Relaxed structures: amorphous Al0.6B0.4O0.91N0.39 on GaN

The learned potential PET-MAD made the insulator by melting and quenching. DFT then relaxed each cell, the stacks only partly.

A periodic stack with two interfaces, and hydrogen caps where the channel is cut (Al36B24Ga120H18N146O60), relaxed in r2SCAN:
404
Lattice="9.5674 5.5237 0 -9.5674 5.5237 0 0 0 45.645" pbc="T T T"
Ga -1.591 8.304 0.047
Ga -3.099 5.478 0.051
Ga -4.761 8.285 0.053
Ga 1.588 8.31 0.094
Ga -1.548 2.727 0.219
Ga 9.562 5.523 0.205
N 1.639 4.642 0.548
N 3.225 7.411 0.539
N -4.765 4.624 0.559
N 4.805 4.629 0.611
N -3.162 7.334 0.63
N -6.358 7.35 0.609
N 0.07 1.832 0.726
N -7.963 4.603 0.727
N -1.523 4.583 0.743
N 7.959 4.607 0.694
N 0.01 7.409 0.697
N 6.351 7.364 0.655
Ga -4.787 4.601 2.546
Ga 1.604 4.607 2.536
Ga 0.02 1.847 2.643
Ga -7.965 4.604 2.641
Ga -1.582 4.606 2.643
Ga 4.787 4.614 2.566
Ga 7.96 4.605 2.62
Ga -6.38 7.359 2.56
Ga -3.188 7.359 2.596
Ga 0 7.37 2.62
Ga 3.203 7.369 2.551
Ga 6.36 7.358 2.585
N 0 0 3.237
N -4.784 2.762 3.237
N -1.595 2.762 3.237
N 1.595 2.762 3.237
N 4.784 2.762 3.237
N -6.378 5.524 3.237
N -3.189 5.524 3.237
N 0 5.524 3.237
N 3.189 5.524 3.237
N 6.378 5.524 3.237
N -1.595 8.286 3.237
N 1.595 8.286 3.237
Ga 0 0 5.194
Ga -4.784 2.762 5.194
Ga -1.595 2.762 5.194
Ga 1.595 2.762 5.194
Ga 4.784 2.762 5.194
Ga -6.378 5.524 5.194
Ga -3.189 5.524 5.194
Ga 0 5.524 5.194
Ga 3.189 5.524 5.194
Ga 6.378 5.524 5.194
Ga -1.595 8.286 5.194
Ga 1.595 8.286 5.194
N -3.189 1.841 5.835
N 0 1.841 5.835
N 3.189 1.841 5.835
N -7.973 4.603 5.835
N -4.784 4.603 5.835
N -1.595 4.603 5.835
N 1.595 4.603 5.835
N 4.784 4.603 5.835
N 7.973 4.603 5.835
N -3.189 7.365 5.835
N 0 7.365 5.835
N 3.189 7.365 5.835
Ga -3.189 1.841 7.792
Ga 0 1.841 7.792
Ga 3.189 1.841 7.792
Ga -7.973 4.603 7.792
Ga -4.784 4.603 7.792
Ga -1.595 4.603 7.792
Ga 1.595 4.603 7.792
Ga 4.784 4.603 7.792
Ga 7.973 4.603 7.792
Ga -3.189 7.365 7.792
Ga 0 7.365 7.792
Ga 3.189 7.365 7.792
N 0 0 8.432
N -4.784 2.762 8.432
N -1.595 2.762 8.432
N 1.595 2.762 8.432
N 4.784 2.762 8.432
N -6.378 5.524 8.432
N -3.189 5.524 8.432
N 0 5.524 8.432
N 3.189 5.524 8.432
N 6.378 5.524 8.432
N -1.595 8.286 8.432
N 1.595 8.286 8.432
Ga 0 0 10.389
Ga -4.784 2.762 10.389
Ga -1.595 2.762 10.389
Ga 1.595 2.762 10.389
Ga 4.784 2.762 10.389
Ga -6.378 5.524 10.389
Ga -3.189 5.524 10.389
Ga 0 5.524 10.389
Ga 3.189 5.524 10.389
Ga 6.378 5.524 10.389
Ga -1.595 8.286 10.389
Ga 1.595 8.286 10.389
N -3.189 1.841 11.029
N 0 1.841 11.029
N 3.189 1.841 11.029
N -7.973 4.603 11.029
N -4.784 4.603 11.029
N -1.595 4.603 11.029
N 1.595 4.603 11.029
N 4.784 4.603 11.029
N 7.973 4.603 11.029
N -3.189 7.365 11.029
N 0 7.365 11.029
N 3.189 7.365 11.029
H -3.189 1.841 12.049
H 0 1.841 12.049
H 3.189 1.841 12.049
H -7.973 4.603 12.049
H -1.595 4.603 12.049
H 4.784 4.603 12.049
H -3.189 7.365 12.049
H 0 7.365 12.049
H 3.189 7.365 12.049
H -3.189 1.841 16.009
H 0 1.841 16.009
H 3.189 1.841 16.009
H -7.973 4.603 16.009
H -1.595 4.603 16.009
H 4.784 4.603 16.009
H -3.189 7.365 16.009
H 0 7.365 16.009
H 3.189 7.365 16.009
N -3.189 1.841 17.029
N 0 1.841 17.029
N 3.189 1.841 17.029
N -7.973 4.603 17.029
N -4.784 4.603 17.029
N -1.595 4.603 17.029
N 1.595 4.603 17.029
N 4.784 4.603 17.029
N 7.973 4.603 17.029
N -3.189 7.365 17.029
N 0 7.365 17.029
N 3.189 7.365 17.029
Ga 0 0 17.669
Ga -4.784 2.762 17.669
Ga -1.595 2.762 17.669
Ga 1.595 2.762 17.669
Ga 4.784 2.762 17.669
Ga -6.378 5.524 17.669
Ga -3.189 5.524 17.669
Ga 0 5.524 17.669
Ga 3.189 5.524 17.669
Ga 6.378 5.524 17.669
Ga -1.595 8.286 17.669
Ga 1.595 8.286 17.669
N 0 0 19.626
N -4.784 2.762 19.626
N -1.595 2.762 19.626
N 1.595 2.762 19.626
N 4.784 2.762 19.626
N -6.378 5.524 19.626
N -3.189 5.524 19.626
N 0 5.524 19.626
N 3.189 5.524 19.626
N 6.378 5.524 19.626
N -1.595 8.286 19.626
N 1.595 8.286 19.626
Ga -3.189 1.841 20.266
Ga 0 1.841 20.266
Ga 3.189 1.841 20.266
Ga -7.973 4.603 20.266
Ga -4.784 4.603 20.266
Ga -1.595 4.603 20.266
Ga 1.595 4.603 20.266
Ga 4.784 4.603 20.266
Ga 7.973 4.603 20.266
Ga -3.189 7.365 20.266
Ga 0 7.365 20.266
Ga 3.189 7.365 20.266
N -3.189 1.841 22.223
N 0 1.841 22.223
N 3.189 1.841 22.223
N -7.973 4.603 22.223
N -4.784 4.603 22.223
N -1.595 4.603 22.223
N 1.595 4.603 22.223
N 4.784 4.603 22.223
N 7.973 4.603 22.223
N -3.189 7.365 22.223
N 0 7.365 22.223
N 3.189 7.365 22.223
Ga 0 0 22.863
Ga -4.784 2.762 22.863
Ga -1.595 2.762 22.863
Ga 1.595 2.762 22.863
Ga 4.784 2.762 22.863
Ga -6.378 5.524 22.863
Ga -3.189 5.524 22.863
Ga 0 5.524 22.863
Ga 3.189 5.524 22.863
Ga 6.378 5.524 22.863
Ga -1.595 8.286 22.863
Ga 1.595 8.286 22.863
N 0 0 24.82
N -4.784 2.762 24.82
N -1.595 2.762 24.82
N 1.595 2.762 24.82
N 4.784 2.762 24.82
N -6.378 5.524 24.82
N -3.189 5.524 24.82
N 0 5.524 24.82
N 3.189 5.524 24.82
N 6.378 5.524 24.82
N -1.595 8.286 24.82
N 1.595 8.286 24.82
Ga 0.012 1.83 25.436
Ga -1.589 4.631 25.426
Ga 1.569 4.609 25.417
Ga 4.784 4.595 25.444
Ga 3.172 7.372 25.442
Ga 6.373 7.361 25.416
Ga -4.784 4.614 25.454
Ga -6.373 7.353 25.453
Ga -3.177 7.352 25.487
Ga -0.001 7.372 25.538
Ga -1.588 10.12 25.523
Ga 1.579 10.122 25.507
N 1.504 4.612 27.322
N -1.574 4.656 27.325
N -3.188 1.849 27.35
N 0.029 1.844 27.391
N -4.819 4.603 27.379
N 4.752 4.555 27.39
N -6.379 7.318 27.417
N -3.184 7.307 27.442
N 3.144 7.367 27.38
N 7.964 4.607 27.508
N -0.007 7.401 27.529
N 1.514 10.124 27.502
Ga -1.587 2.811 27.787
Ga 1.626 2.815 27.933
Ga 3.114 5.495 27.905
Ga 4.772 8.271 27.906
Ga 6.335 5.526 28.046
Ga -4.759 8.233 27.968
Ga -6.418 5.445 28.087
Ga -3.16 5.455 28.109
Ga -0.055 0.062 28.174
Ga -0.032 5.546 28.16
Ga -1.641 8.265 28.248
Ga 1.588 8.294 28.182
O -1.357 3.045 29.63
N 2.763 5.481 29.739
O 6.024 5.717 29.776
O 4.49 8.216 29.754
N 1.878 2.981 29.9
N -3.218 4.752 29.851
O -0.347 5.695 29.936
O -4.981 7.886 29.919
O -0.044 0.654 30.048
N -6.414 5.343 30.041
O -2.111 8.264 29.971
O 1.969 8.323 30.118
B -2.491 3.63 30.289
B 2.687 4.229 30.301
Al 3.27 7.08 30.434
Al 0.125 2.566 30.496
Al -4.841 4.334 30.504
Al -6.572 7.079 30.453
B 4.852 3.109 31.051
Al 6.053 6.731 31.125
O -2.934 2.852 31.332
B -0.294 5.515 31.314
N 3.703 3.966 31.482
Al 2.23 9.646 31.454
Al -1.872 7.745 31.617
O -0.132 4.042 31.667
Al 9.125 5.732 31.774
O 4.375 6.681 31.786
O -0.207 8.422 31.77
O 0.839 6.224 31.962
O -3.792 8.257 31.961
O -5.574 4.233 32.143
O 7.309 5.713 32.08
O -1.555 5.971 32.067
B 0.798 7.579 32.061
O -0.133 1.919 32.207
O 2.726 1.89 32.287
O -8.406 5.248 32.423
B 2.974 3.213 32.503
O 1.964 8.159 32.64
B -0.588 3.162 32.691
Al 3.985 5.404 32.922
B -5.147 4.962 33.312
B 6.958 5.456 33.439
O -3.835 5.084 33.541
O -1.982 8.187 33.546
O 2.673 3.979 33.552
Al -2.136 5.061 33.553
Al -7.567 6.349 33.644
Al -3.642 8.683 33.743
N -1.286 3.453 33.833
N 5.608 5.003 33.783
O -6.118 5.521 34.049
O 8.011 5.553 34.261
O 3.416 6.367 34.313
Al 2.233 7.637 34.356
O 0.625 6.947 34.84
O -4.504 7.811 34.902
N 1.299 1.942 35.019
O -1.355 5.94 35.014
Al -1.063 7.802 34.974
B 0.035 5.718 35.109
Al 2.174 3.628 35.27
O 2.136 8.993 35.33
Al -0.596 2.847 35.44
O 0.64 4.564 35.435
Al 4.644 5.651 35.527
B 4.376 2.656 36.038
Al 7.912 5.299 36.023
B 0.93 0.953 36.099
N 3.747 4.073 36.101
B -7.043 4.313 36.301
N -1.282 9.026 36.252
O 6.227 5.692 36.428
O -7.833 5.462 36.46
N -0.45 1.16 36.567
O 4.25 7.137 36.671
N -1.584 3.508 36.923
N -5.933 4.089 37.181
B -2.491 4.44 37.155
N -5.502 7.429 37.179
O -3.374 5.298 37.433
B 4.08 8.281 37.489
B -1.393 8.636 37.584
Al -5.116 5.717 37.725
Al 3.629 3.581 38.039
Al 5.449 6.332 37.96
Al -1.112 2.08 38.074
O 1.815 4.105 38.118
O 4.686 4.947 38.707
O 6.973 6.765 38.725
O 4.621 7.896 38.747
N -1.523 8.331 38.808
B 0.989 4.676 38.898
O -5.322 5.808 39.516
O 2.156 7.254 39.554
O 1.346 1.472 39.651
O 3.753 2.998 39.737
N 0.122 5.303 39.681
N -0.781 2.626 39.831
Al -6.546 6.995 40.112
Al -2.532 2.155 40.235
O -3.131 3.817 40.25
Al 3.691 7.452 40.239
Al -1.409 4.59 40.405
Al -2.057 7.914 40.449
B 0.299 1.847 40.47
Al 4.79 4.328 40.469
O -2.517 6.164 40.536
Al 0.913 6.716 40.577
Al -4.061 5.303 40.662
O 4.808 6.21 41.027
N -3.298 9.032 41.25
O -0.393 7.678 41.383
O 3.678 8.513 41.592
N 0.262 1.5 41.902
O -2.57 1.795 41.94
O 3.377 4.307 41.888
O 1.854 6.18 42.016
N -6.677 6.879 41.965
O -1.355 4.368 42.197
N -4.938 5.056 42.29
B -5.17 3.615 42.535
B 2.856 5.465 42.498
B 1.494 1.796 42.588
B -6.163 5.676 42.649
Al 5.347 6.54 42.757
Al 3.462 2.869 42.912
Al -1.185 0.976 43.008
Al -3.108 9.223 43.025
Al -2.622 3.304 43.075
Al -0.234 7.64 43.129
B -1.344 5.205 43.321
N -4.407 2.785 43.53
N 6.639 5.47 43.645
N 1.822 2.636 43.712
O 3.61 5.842 43.651
B 1.267 10.114 43.747
O 4.969 2.923 43.834
N -6.955 5.085 43.761
N -0.32 5.979 43.847
O -1.715 8.393 43.812
O -2.595 4.958 43.947
O 1.068 8.704 43.854
O 0.081 10.869 43.934
O -1.461 2.408 44.073
Ga -4.726 2.806 45.465
Ga 1.588 2.762 45.527
Ga 6.422 5.54 45.545
Ga 3.247 5.565 45.543
Ga -6.413 5.505 45.571
Ga 0.004 5.572 45.639

A periodic stack with two interfaces, and hydrogen caps where the channel is cut (Al36B24Ga120H18N146O60), relaxed in r2SCAN:
404
Lattice="9.5674 5.5237 0 -9.5674 5.5237 0 0 0 46.725" pbc="T T T"
Ga -1.601 2.774 0.013
Ga 1.694 2.753 0.016
Ga 0.058 5.446 0.03
Ga -3.077 5.515 0.009
Ga 3.212 5.496 0.04
Ga 6.41 5.515 -0.001
Ga 4.825 8.19 0.05
Ga -4.721 8.251 0.132
Ga -9.534 5.525 0.283
N -7.908 4.59 0.521
N 0.049 7.376 0.506
N 0.051 1.852 0.597
N -4.72 4.558 0.569
N 3.174 7.357 0.65
N -1.54 4.572 0.748
N 1.646 4.57 0.705
N 4.815 4.601 0.653
N -6.336 7.329 0.712
N -3.123 7.346 0.735
N 6.415 7.308 0.712
N -1.549 10.113 0.668
Ga 0.008 7.368 2.532
Ga 0.003 1.868 2.602
Ga -7.943 4.587 2.579
Ga -4.767 4.599 2.554
Ga -1.592 4.602 2.627
Ga 1.599 4.602 2.615
Ga 4.784 4.607 2.596
Ga -6.375 7.361 2.618
Ga -3.179 7.358 2.629
Ga 3.183 7.364 2.587
Ga 6.383 7.357 2.615
Ga -1.608 10.117 2.625
N 0 0 3.237
N -4.784 2.762 3.237
N -1.595 2.762 3.237
N 1.595 2.762 3.237
N 4.784 2.762 3.237
N -6.378 5.524 3.237
N -3.189 5.524 3.237
N 0 5.524 3.237
N 3.189 5.524 3.237
N 6.378 5.524 3.237
N -1.595 8.286 3.237
N 1.595 8.286 3.237
Ga 0 0 5.194
Ga -4.784 2.762 5.194
Ga -1.595 2.762 5.194
Ga 1.595 2.762 5.194
Ga 4.784 2.762 5.194
Ga -6.378 5.524 5.194
Ga -3.189 5.524 5.194
Ga 0 5.524 5.194
Ga 3.189 5.524 5.194
Ga 6.378 5.524 5.194
Ga -1.595 8.286 5.194
Ga 1.595 8.286 5.194
N -3.189 1.841 5.835
N 0 1.841 5.835
N 3.189 1.841 5.835
N -7.973 4.603 5.835
N -4.784 4.603 5.835
N -1.595 4.603 5.835
N 1.595 4.603 5.835
N 4.784 4.603 5.835
N 7.973 4.603 5.835
N -3.189 7.365 5.835
N 0 7.365 5.835
N 3.189 7.365 5.835
Ga -3.189 1.841 7.792
Ga 0 1.841 7.792
Ga 3.189 1.841 7.792
Ga -7.973 4.603 7.792
Ga -4.784 4.603 7.792
Ga -1.595 4.603 7.792
Ga 1.595 4.603 7.792
Ga 4.784 4.603 7.792
Ga 7.973 4.603 7.792
Ga -3.189 7.365 7.792
Ga 0 7.365 7.792
Ga 3.189 7.365 7.792
N 0 0 8.432
N -4.784 2.762 8.432
N -1.595 2.762 8.432
N 1.595 2.762 8.432
N 4.784 2.762 8.432
N -6.378 5.524 8.432
N -3.189 5.524 8.432
N 0 5.524 8.432
N 3.189 5.524 8.432
N 6.378 5.524 8.432
N -1.595 8.286 8.432
N 1.595 8.286 8.432
Ga 0 0 10.389
Ga -4.784 2.762 10.389
Ga -1.595 2.762 10.389
Ga 1.595 2.762 10.389
Ga 4.784 2.762 10.389
Ga -6.378 5.524 10.389
Ga -3.189 5.524 10.389
Ga 0 5.524 10.389
Ga 3.189 5.524 10.389
Ga 6.378 5.524 10.389
Ga -1.595 8.286 10.389
Ga 1.595 8.286 10.389
N -3.189 1.841 11.029
N 0 1.841 11.029
N 3.189 1.841 11.029
N -7.973 4.603 11.029
N -4.784 4.603 11.029
N -1.595 4.603 11.029
N 1.595 4.603 11.029
N 4.784 4.603 11.029
N 7.973 4.603 11.029
N -3.189 7.365 11.029
N 0 7.365 11.029
N 3.189 7.365 11.029
H -3.189 1.841 12.049
H 0 1.841 12.049
H 3.189 1.841 12.049
H -7.973 4.603 12.049
H -1.595 4.603 12.049
H 4.784 4.603 12.049
H -3.189 7.365 12.049
H 0 7.365 12.049
H 3.189 7.365 12.049
H -3.189 1.841 16.009
H 0 1.841 16.009
H 3.189 1.841 16.009
H -7.973 4.603 16.009
H -1.595 4.603 16.009
H 4.784 4.603 16.009
H -3.189 7.365 16.009
H 0 7.365 16.009
H 3.189 7.365 16.009
N -3.189 1.841 17.029
N 0 1.841 17.029
N 3.189 1.841 17.029
N -7.973 4.603 17.029
N -4.784 4.603 17.029
N -1.595 4.603 17.029
N 1.595 4.603 17.029
N 4.784 4.603 17.029
N 7.973 4.603 17.029
N -3.189 7.365 17.029
N 0 7.365 17.029
N 3.189 7.365 17.029
Ga 0 0 17.669
Ga -4.784 2.762 17.669
Ga -1.595 2.762 17.669
Ga 1.595 2.762 17.669
Ga 4.784 2.762 17.669
Ga -6.378 5.524 17.669
Ga -3.189 5.524 17.669
Ga 0 5.524 17.669
Ga 3.189 5.524 17.669
Ga 6.378 5.524 17.669
Ga -1.595 8.286 17.669
Ga 1.595 8.286 17.669
N 0 0 19.626
N -4.784 2.762 19.626
N -1.595 2.762 19.626
N 1.595 2.762 19.626
N 4.784 2.762 19.626
N -6.378 5.524 19.626
N -3.189 5.524 19.626
N 0 5.524 19.626
N 3.189 5.524 19.626
N 6.378 5.524 19.626
N -1.595 8.286 19.626
N 1.595 8.286 19.626
Ga -3.189 1.841 20.266
Ga 0 1.841 20.266
Ga 3.189 1.841 20.266
Ga -7.973 4.603 20.266
Ga -4.784 4.603 20.266
Ga -1.595 4.603 20.266
Ga 1.595 4.603 20.266
Ga 4.784 4.603 20.266
Ga 7.973 4.603 20.266
Ga -3.189 7.365 20.266
Ga 0 7.365 20.266
Ga 3.189 7.365 20.266
N -3.189 1.841 22.223
N 0 1.841 22.223
N 3.189 1.841 22.223
N -7.973 4.603 22.223
N -4.784 4.603 22.223
N -1.595 4.603 22.223
N 1.595 4.603 22.223
N 4.784 4.603 22.223
N 7.973 4.603 22.223
N -3.189 7.365 22.223
N 0 7.365 22.223
N 3.189 7.365 22.223
Ga 0 0 22.863
Ga -4.784 2.762 22.863
Ga -1.595 2.762 22.863
Ga 1.595 2.762 22.863
Ga 4.784 2.762 22.863
Ga -6.378 5.524 22.863
Ga -3.189 5.524 22.863
Ga 0 5.524 22.863
Ga 3.189 5.524 22.863
Ga 6.378 5.524 22.863
Ga -1.595 8.286 22.863
Ga 1.595 8.286 22.863
N 0 0 24.82
N -4.784 2.762 24.82
N -1.595 2.762 24.82
N 1.595 2.762 24.82
N 4.784 2.762 24.82
N -6.378 5.524 24.82
N -3.189 5.524 24.82
N 0 5.524 24.82
N 3.189 5.524 24.82
N 6.378 5.524 24.82
N -1.595 8.286 24.82
N 1.595 8.286 24.82
Ga -0.009 1.825 25.442
Ga 1.589 4.609 25.403
Ga 4.776 4.616 25.368
Ga -7.979 4.614 25.489
Ga -4.79 4.612 25.468
Ga -1.592 4.624 25.485
Ga -6.374 7.359 25.455
Ga -3.175 7.355 25.464
Ga -0.014 7.387 25.474
Ga 3.188 7.37 25.453
Ga 6.36 7.356 25.501
Ga -1.596 10.115 25.517
N 1.562 4.606 27.305
N 4.701 4.65 27.251
N -0.046 1.819 27.369
N -4.842 4.634 27.387
N -8.003 4.657 27.429
N -1.593 4.677 27.445
N -3.217 7.341 27.418
N 3.161 7.362 27.399
N -0.063 7.472 27.403
N 3.204 1.879 27.454
N 7.905 4.571 27.483
N 6.308 7.352 27.52
Ga -1.621 2.805 27.941
Ga 1.543 2.78 27.874
Ga 4.835 2.849 27.853
Ga 3.125 5.526 27.926
Ga 0.051 5.64 28.045
Ga 1.578 8.317 28.032
Ga 6.273 5.439 28.077
Ga -6.41 5.55 28.109
Ga -3.269 5.51 28.137
Ga 4.683 8.336 28.106
Ga 9.489 5.507 28.158
Ga -1.67 8.24 28.232
N 5.791 4.311 29.633
O 1.371 2.989 29.732
N 0.886 6.022 29.677
O -1.323 2.763 29.759
O 3.395 4.891 29.802
N -5.119 3.279 29.944
N 1.835 8.435 29.916
N -0.029 0.08 30.047
N -3.398 5.276 30.01
O -6.716 5.734 29.983
B 4.467 4.039 30.092
N -2.039 8.043 30.163
B -3.907 3.992 30.431
Al 1.718 4.585 30.422
B 1.175 7.197 30.507
B -2.737 9.234 30.507
Al 0.213 1.88 30.558
B 3.197 8.727 30.59
O 4.184 2.839 30.693
Al 1.431 10.182 30.782
B -1.954 2.655 31.007
Al -2.378 6.431 31.045
Al -6.365 7.016 31.153
O -3.139 3.225 31.31
O 7.047 4.498 31.669
O 1.537 1.506 31.77
N -1.117 1.89 31.861
Al 8.61 5.422 31.869
N 0.997 7.068 31.905
O 2.872 9.242 31.854
O -1.005 5.596 31.985
B 0.413 5.752 32.034
O 1.154 4.602 32.064
O 0.494 9.938 32.324
O -3.216 6.366 32.727
O -5.959 6.92 32.951
Al 1.585 8.385 33.046
O 4.91 6.311 33.166
Al 6.265 5.178 33.298
Al 1.861 1.336 33.472
Al -1.902 5.34 33.522
Al -4.392 7.283 33.631
Al -1.169 2.077 33.665
O 5.576 3.536 33.717
N 7.986 5.722 33.778
B 4.329 7.296 33.888
N -2.201 3.586 34.016
O 2.965 7.639 34.078
O 0.525 2.416 34.331
B -3.355 3.162 34.496
O 0.464 8.547 34.48
Al -0.205 10.233 34.593
N -8.273 5.759 34.772
N -4.505 2.632 34.85
N -1.268 6.308 34.859
B 5.205 3.528 35.112
B 0.659 1.376 35.318
N -4.613 7.64 35.46
Al -0.729 7.879 35.608
O 5.193 4.665 35.74
Al 3.49 8.148 35.907
O -1.188 9.542 36.042
B -1.185 5.76 36.148
O 0.021 1.427 36.519
O -1.155 4.469 36.541
O -6.593 4.032 36.699
O 3.496 6.721 36.789
B -4.683 7.249 36.762
O -1.103 6.847 37.113
Al 4.73 5.628 37.217
B 0.553 0.537 37.442
O -7.701 5.925 37.543
Al 7.611 4.7 37.561
B -1.802 4.128 37.7
B -6.774 4.874 37.74
N 6.387 5.989 37.852
N -4.532 7.015 38.045
O 1.274 4.146 38.237
O -2.768 5.032 38.174
B 2.541 4.25 38.282
N 3.871 4.302 38.286
O 9.231 5.351 38.256
Al -2.487 6.89 38.325
O -2.653 8.753 38.299
N -1.516 3.083 38.585
O -6.115 4.894 38.898
Al 5.223 3.255 38.952
Al -2.634 1.648 39.088
Al 0.107 3.492 39.541
Al -5.431 6.199 39.834
O 0.79 1.895 39.93
Al -2.779 4.213 39.893
Al -0.065 0.341 39.989
O -2.1 6.601 40.013
O -3.805 2.691 40.079
N 7.857 6.361 40.568
N -4.574 7.967 40.563
O -4.123 5.229 40.655
O 1.461 4.074 40.786
O 0.547 6.235 40.81
O -1.311 3.832 40.969
O -0.815 8.796 41.023
N 0.936 10.391 41.092
O 5.693 5.189 41.207
O -6.721 6.38 41.213
Al -0.886 7.083 41.19
Al -3.444 6.7 41.36
Al 1.802 2.415 41.493
B 1.235 5.278 41.456
B 6.74 6.042 41.472
B -7.409 5.215 41.665
Al 5.168 8.005 41.744
B 0.211 9.338 41.683
Al -1.174 2.264 41.851
Al 4.893 3.749 41.88
O 3.8 7.199 42.407
O -2.07 6.828 42.498
N 6.713 7.093 42.507
O 0.428 2.228 42.584
O 3.291 3.157 42.675
O 1.648 5.419 42.731
N -6.87 4.468 42.771
O -4.531 6.598 43.016
O 0.569 8.822 42.952
O -4.103 3.739 43.107
O 6.158 3.576 43.191
Al -5.253 5.018 43.42
B 1.811 9.096 43.425
Al 3.355 7.007 44.03
Al -3.058 7.292 43.963
Al -3.304 2.389 44.055
Al 1.64 4.44 44.137
Al -5.953 7.599 44.108
B 6.74 4.087 44.329
O 2.185 8.343 44.635
B -1.286 5.291 44.729
N 0.005 4.992 44.905
O 6.531 5.283 44.907
O 2.889 5.553 44.946
O -6.063 5.858 44.857
O -1.992 8.6 44.897
O -1.952 2.775 45.004
O 2.156 2.895 44.956
N -2.519 5.786 44.959
O 4.798 7.551 45.033
O -4.545 8.016 45.086
Ga 1.668 8.268 46.553
Ga -6.272 5.556 46.654
Ga -1.603 8.274 46.703
